Relaxed surfaces of Sr3ScRhO6 (R-3c)

Miller indices refer to the conventional cell with roughly a = 9.7 Å, c = 10.9 Å. A slab's termination, or an adsorbate's site, needn't be the most stable one. Unless it was free, the lattice is the bulk crystal's, which may come from another functional.

A (11-20) slab (36 O, 6 Rh, 6 Sc and 18 Sr atoms), relaxed in r2SCAN:
66
Lattice="6.6914 0 0 -0.6247 9.2185 0 0 0 28.6591" pbc="T T F"
Sr 0.941 0.557 7.909
Sr 2.093 4.052 7.909
O 0.236 5.884 7.953
O 2.172 7.944 7.953
Sr 4.55 6.914 8.344
O 2.957 1.83 8.562
O 0.076 2.779 8.562
O 5.379 0.212 8.846
O 4.345 4.397 8.846
Sc 4.862 2.305 9.364
Rh 6.318 4.629 9.46
Sc 1.204 6.914 9.463
Rh 2.782 9.199 9.46
O 1.575 4.888 10.135
O 0.833 8.94 10.135
O 5.984 6.414 10.422
O 3.116 7.414 10.422
Sr 1.517 2.305 10.8
O 3.969 1.201 11.025
O 5.755 3.408 11.025
Sr 3.786 5.188 11.289
Sr 5.314 8.639 11.289
Sr 0.431 5.214 12.533
Sr 1.977 8.613 12.533
O 0.585 1.192 12.761
O 2.448 3.417 12.761
Sr 4.862 2.305 13.036
O 2.683 6.408 13.388
O -0.274 7.42 13.388
O 4.968 4.903 13.687
O 4.132 8.925 13.687
Rh 0 0 14.33
Sc 1.517 2.305 14.343
Rh 3.033 4.609 14.33
Sc 4.55 6.914 14.316
O 1.935 0.294 14.972
O 1.098 4.316 14.972
O 6.341 1.799 15.271
O 3.384 2.81 15.271
Sr 1.204 6.914 15.623
O 3.618 5.801 15.898
O 5.482 8.026 15.898
Sr 4.089 0.605 16.126
Sr 5.635 4.004 16.126
Sr 0.753 0.579 17.37
Sr 2.281 4.03 17.37
O 0.311 5.81 17.634
O 2.097 8.017 17.634
Sr 4.55 6.914 17.86
O 2.951 1.805 18.237
O 0.082 2.804 18.237
O 5.233 0.279 18.524
O 4.491 4.33 18.524
Rh 3.284 0.019 19.199
Sc 4.862 2.305 19.197
Rh -0.251 4.59 19.199
Sc 1.204 6.914 19.295
O 1.721 4.821 19.813
O 0.687 9.007 19.813
O 5.991 6.44 20.097
O 3.109 7.388 20.097
Sr 1.517 2.305 20.315
O 3.894 1.274 20.707
O 5.831 3.335 20.707
Sr 3.974 5.166 20.751
Sr 5.126 8.662 20.751

A (12-32) slab (48 O, 8 Rh, 8 Sc and 24 Sr atoms), relaxed in r2SCAN:
88
Lattice="9.2396 0 0 -0.4524 11.7602 0 0 0 26.5161" pbc="T T F"
Sc 6.245 6.841 7.943
O 6.964 8.749 7.934
O 8.079 6.056 7.981
O 4.532 5.9 8.149
Sr 8.649 10.48 8.221
Sr 1.276 5.732 8.414
O 0.866 8.433 8.516
Sr 4.615 3.621 8.827
O 6.741 2.642 8.921
O 0.41 3.465 8.891
Rh 8.469 1.732 9.167
Rh 8.311 7.713 9.208
O 1.099 0.686 9.408
O 7.014 11.745 9.58
Sr 2.803 11.458 9.692
O 6.509 7.03 9.975
O 3.377 8.988 9.982
Sr 5.886 9.617 9.991
Sr 7.766 4.626 10.078
Sc 1.521 2.614 10.339
O 2.603 4.533 10.31
O 3.581 1.939 10.468
O 0.295 6.7 10.509
Sc 1.33 8.576 10.523
O 8.514 9.267 10.51
Sr 4.221 6.555 10.685
O 8.765 2.142 11.056
O 5.515 4.255 11.09
Sr 6.148 1.553 11.161
O 1.69 10.433 11.612
O 4.589 11.195 11.62
Sr 8.657 11.408 11.608
Rh 3.709 3.578 11.776
Rh 3.495 9.506 11.967
Sr 7.567 7.561 12.297
O 2.353 7.81 12.258
O 5.324 8.632 12.314
O 1.882 2.923 12.469
Sr 1.293 5.564 12.463
O 7.954 4.874 12.567
Sr 3.16 0.661 13.032
O 3.864 5.199 13.018
Sc 5.912 4.512 13.147
O 7.206 0.544 13.264
O 4.844 2.66 13.253
Sc 5.685 10.453 13.369
Sr 8.89 2.543 13.484
O 7.734 9.765 13.498
O 3.643 10.091 13.949
O 0.928 0.281 14.047
Sr 1.065 9.4 14.053
O 6.273 6.333 14.203
Sr 4.031 7.404 14.219
O 0.005 7.155 14.258
Rh 8.102 5.459 14.549
Rh 7.889 11.386 14.74
Sr 2.94 3.557 14.909
O 7.008 3.77 14.896
O 0.667 4.532 14.904
Sr 5.902 1.651 15.355
O 6.082 10.709 15.426
O 3.285 1.063 15.46
Sr 7.377 8.41 15.831
O 8.468 1.265 16.049
O 3.083 5.698 16.006
Sc 1.028 6.388 15.993
O 2.062 8.264 16.007
Sc 1.289 0.59 16.177
O -0.246 10.432 16.206
Sr 3.831 10.339 16.438
Sr 5.711 5.347 16.525
O 8.22 5.977 16.534
O 5.088 7.935 16.542
Sr 8.794 3.506 16.824
O 4.583 3.22 16.936
O 1.711 2.519 17.108
Rh 3.581 1.473 17.35
Rh 3.286 7.252 17.308
O 5.308 0.562 17.595
O 1.948 11.5 17.625
Sr 6.982 11.344 17.689
O 1.491 6.531 18.001
Sr 1.082 9.232 18.102
Sr 2.948 4.485 18.296
O 7.065 9.065 18.367
O 3.519 8.909 18.535
O 4.633 6.216 18.582
Sc 5.352 8.124 18.573

A (21-34) slab (60 O, 10 Rh, 10 Sc and 30 Sr atoms), relaxed in r2SCAN:
110
Lattice="6.6914 0 0 0.6247 21.4454 0 0 0 26.7981" pbc="T T F"
O 4.73 1.186 8.038
O 0.422 8.053 8.443
Sr 0.204 1.722 8.611
Sr 1.34 19.575 8.775
O 2.209 17.378 8.939
O 2.164 0.128 9.039
Sr 3.504 3.021 8.994
O 1.346 4.035 9.229
O 6.779 11.274 9.208
Sc 4.796 21.144 9.228
Rh 6.119 4.881 9.274
O 4.27 5.46 9.253
Sc 1.197 9.692 9.273
Rh 3.055 15.636 9.298
Sr 2.097 6.69 9.409
O 3.219 9.077 9.389
O 5.674 19.242 9.418
Sr 4.454 11.413 9.727
O 3.521 13.646 9.718
O 4.849 15.973 9.945
Sr 5.32 7.898 10.009
O 6.065 0.213 10.231
O 5.737 3.283 10.373
Sr 1.145 13.047 10.576
Sr 6.967 16.896 10.574
O 6.8 5.697 10.914
Sr 3.73 18.087 10.95
O 0.847 8.687 11.052
O 2.308 11.05 11.107
O 2.5 15.621 11.154
O 1.516 19.238 11.243
Sc 0.99 3.791 11.306
Sc 4.518 14.45 11.333
Rh 6.283 19.977 11.286
O 4.403 20.748 11.338
O 2.805 2.694 11.357
Rh 2.822 9.133 11.436
Sr 1.597 0.257 11.521
O 5.467 12.589 11.663
O 3.373 7.167 11.767
Sr 4.269 4.968 11.9
O 4.752 9.556 11.937
Sr 4.964 1.459 12.131
O 6.398 15.116 12.143
O 5.929 18.288 12.437
Sr 6.88 10.527 12.637
O 0.479 2.374 12.806
Sr 0.984 7.064 12.907
O 1.887 4.727 12.953
O 6.855 20.809 13.082
Sr 3.535 11.678 13.246
O 2.958 17.874 13.326
Rh 2.409 2.797 13.399
Sc 4.332 8.155 13.444
O 1.319 12.801 13.391
Rh 6.067 13.52 13.399
O 4.123 14.239 13.407
Sc 1.11 18.886 13.354
O 2.484 9.167 13.473
Sr 1.907 15.362 13.552
O 5.278 6.231 13.716
O 2.931 0.868 13.845
Sr 4.458 19.976 13.891
O 4.339 3.221 13.992
Sr 5.253 16.513 14.161
O 6.204 8.753 14.362
Sr 6.545 4.135 14.667
O 5.735 11.925 14.655
Sr 0.548 0.627 14.899
O 0.69 17.484 14.861
O 2.069 19.874 15.031
O 6.666 14.451 15.135
Sr 3.22 5.338 15.277
O 2.012 2.901 15.441
Rh 2.62 17.907 15.362
Sc 3.828 1.804 15.492
O 1.039 6.292 15.46
Rh 5.85 7.064 15.512
Sc 0.924 12.59 15.465
O 3.926 7.802 15.555
O 2.942 11.419 15.644
O 3.134 15.99 15.691
O 4.595 18.353 15.746
Sr 1.712 8.954 15.848
O 5.333 21.343 15.884
Sr 5.166 10.144 16.224
Sr 4.297 13.993 16.222
O 5.772 2.311 16.425
O 5.444 5.382 16.567
Sr 6.813 19.142 16.789
O 0.593 11.067 16.853
O 1.92 13.394 17.08
Sr 0.988 15.628 17.071
O 6.46 7.799 17.38
O 2.223 17.963 17.409
Sr 3.345 20.35 17.389
O 0.548 0.135 17.545
Rh 5.389 0.714 17.524
Rh 2.387 11.405 17.5
Sc 4.245 17.349 17.525
O 3.471 1.56 17.57
Sc 0.646 5.896 17.57
O 5.354 15.766 17.59
Sr 1.313 2.574 17.804
O 2.654 5.467 17.759
O 3.233 9.663 17.859
Sr 4.102 7.465 18.023
Sr 4.613 3.873 18.187
O 5.02 18.988 18.355
O 6.778 4.409 18.76

A (10-11) slab (24 O, 4 Rh, 4 Sc and 12 Sr atoms), relaxed in r2SCAN with the first 17 atoms held:
44
Lattice="6.6914 0 0 -0.3124 6.6841 0 0 0 28.1637" pbc="T T F"
O 4.657 3.519 11.611
Rh 2.721 2.851 11.836
O 0.785 2.183 12.061
O 2.374 4.773 12.492
Sr 5.308 1.141 12.634
O 6.102 5.468 13.223
Sr 1.962 0.226 13.505
Sc 4.238 4.44 13.505
O 3.298 2.53 13.788
Sr 0.892 3.526 14.376
O 3.819 6.287 14.518
O -0.048 1.31 14.949
Rh 5.754 6.03 15.174
O 5.177 4.065 15.399
O 0.999 5.772 15.83
Sr 4.238 1.849 15.972
O 1.832 2.845 16.561
Sr 0.901 3.913 7.913
O 4.444 0.167 8.05
O 0.145 1.759 8.482
Rh 5.908 6.463 8.612
O 5.476 4.478 8.809
Sr 4.547 2.247 9.263
O 1.204 6.005 9.267
O 2.19 3.161 9.849
Sr 3.446 5.496 10.048
Sc 1.241 1.206 10.123
O 6.079 0.176 10.532
Sr 0.124 4.535 11.056
O 3.108 0.937 11.228
Sc 0.872 0.92 16.778
Sr 3.192 5.151 16.769
O 5.414 6.583 17.136
Sr -0.143 4.243 17.817
O 2.753 0.619 17.881
O 4.368 3.165 18.223
Rh 2.416 2.513 18.518
O 0.508 1.778 18.75
Sr 5.018 0.817 19.212
O 2.193 4.58 19.2
Sc 3.931 3.968 20.019
O 5.397 5.293 20.022
Sr 1.646 0.055 20.084
O 3.195 2.042 20.416

A (22-43) slab (72 O, 12 Rh, 12 Sc and 36 Sr atoms), relaxed in r2SCAN with the first 47 atoms held:
132
Lattice="9.2396 0 0 4.1674 15.9833 0 0 0 27.0262" pbc="T T F"
Sc 10.984 12.282 11.238
O 8.953 12.981 11.228
Rh 4.167 7.187 11.744
Sc 6.59 2.091 12.249
O 8.621 1.393 12.26
Sr 3.619 4.081 12.294
O 2.348 6.427 12.341
O 7.637 3.948 12.511
O 11.361 13.927 12.567
O 8.395 8.346 12.737
Sr 10.984 9.032 12.733
O 5.091 14.687 12.692
Sr 9.11 14.938 12.733
Sr 1.971 0.944 12.777
O 4.56 1.629 12.773
Sr 8.012 11.021 12.777
O 12.03 11.271 12.818
Rh 3.941 12.979 12.755
O 5.761 12.032 12.943
O 5.318 6.027 12.999
O 1.367 3.548 13.169
Sr 9.336 5.895 13.216
Sc 6.364 7.884 13.26
O 4.334 8.582 13.25
Rh 8.787 2.789 13.766
O 8.169 12.978 14.282
Sc 6.138 13.676 14.271
Sr 12.406 15.666 14.316
O 6.968 2.029 14.363
O 7.184 15.533 14.532
O 6.741 9.528 14.589
O 9.711 10.289 14.714
O 3.775 3.948 14.759
Sr 6.364 4.633 14.755
Sr 3.393 6.622 14.799
O 7.411 6.873 14.84
Rh 8.561 8.581 14.777
Sr 4.49 10.54 14.755
Sr 10.758 12.529 14.799
O 4.107 13.214 14.795
O 0.698 1.629 15.021
O 10.381 7.634 14.965
Sr 4.716 1.497 15.238
O 10.154 15.133 15.191
Sc 1.744 3.486 15.282
O 8.953 4.184 15.272
Rh 8.335 14.374 15.788
O 11.101 15.725 7.478
Rh 12.856 15.737 8.05
O 8.583 10.142 8.283
Sc 6.806 11.004 8.326
O 4.843 10.465 8.357
Sr 3.733 12.757 8.377
O 4.066 1.177 8.628
O 7.567 12.833 8.565
Sr 6.792 1.98 8.709
O 7.152 6.774 8.725
Sr 10.95 9.677 8.735
Rh 8.901 5.777 8.85
O 10.113 7.503 8.83
Sr 3.558 3.732 8.889
Sr 5.069 7.778 8.852
Sr 9.308 14.664 8.913
O 5.225 14.823 8.94
O 7.841 4.073 8.975
O 1.528 4.814 9.074
O 10.694 12.37 9.126
O 9.417 1.195 9.207
Sc 2.164 0.574 9.289
Rh 8.827 11.628 9.717
O 4.031 5.816 10.133
Sc 1.958 6.486 10.194
Sr 8.228 8.442 10.236
O 3.09 8.406 10.435
O 7.008 10.875 10.352
O 2.521 2.263 10.575
O 5.445 3.08 10.63
Sr 9.517 3.321 10.644
Rh 4.358 1.36 10.705
Sr 6.56 5.302 10.718
O 3.807 12.703 10.708
Sr 6.38 13.429 10.744
O 6.215 0.46 10.812
O 9.13 6.016 10.775
O 7.388 15.627 10.787
O 9.975 10.438 10.935
Sr 12.622 15.402 10.929
O 5.95 8.017 11.151
Sr 4.714 10.296 11.21
O 3.496 8.557 16.319
Sc 10.732 9.269 16.316
Sr 7.805 11.229 16.418
O 6.537 13.577 16.362
O 11.771 11.154 16.544
O 2.132 5.105 16.593
O 5.125 5.87 16.638
Sr 1.762 0.314 16.837
Rh 3.965 4.2 16.806
Sr 9.114 6.117 16.799
Sr 6.125 8.117 16.809
O 8.714 8.835 16.832
O 12.597 15.53 16.769
Sr 7.984 2.259 16.853
O 2.836 2.497 16.909
O 5.734 3.221 16.877
O 5.501 10.703 17.132
O 9.416 13.178 17.086
Sr 4.26 13.097 17.297
Sc 10.513 15.068 17.348
O 8.459 15.757 17.373
Rh 3.672 9.976 17.789
O 8.113 4.216 18.154
Sc 6.316 5.037 18.23
O 11.052 9.321 18.401
O 6.785 0.731 18.494
O 7.156 6.787 18.469
Sr 3.274 6.895 18.482
O 9.619 1.485 18.603
Sr 4.725 1.935 18.641
Sr 7.419 13.806 18.7
O 11.623 14.072 18.714
Rh 12.804 15.793 18.697
Sr 1.195 3.919 18.833
Sr 10.743 11.826 18.801
O 5.275 14.806 18.816
O 4.298 4.43 18.864
O 4.901 8.803 18.959
O 10.328 6.311 19.087
O 7.579 11.385 19.116
Sc 5.727 10.606 19.168
O 3.93 11.463 19.203
Sr 8.992 8.162 19.254
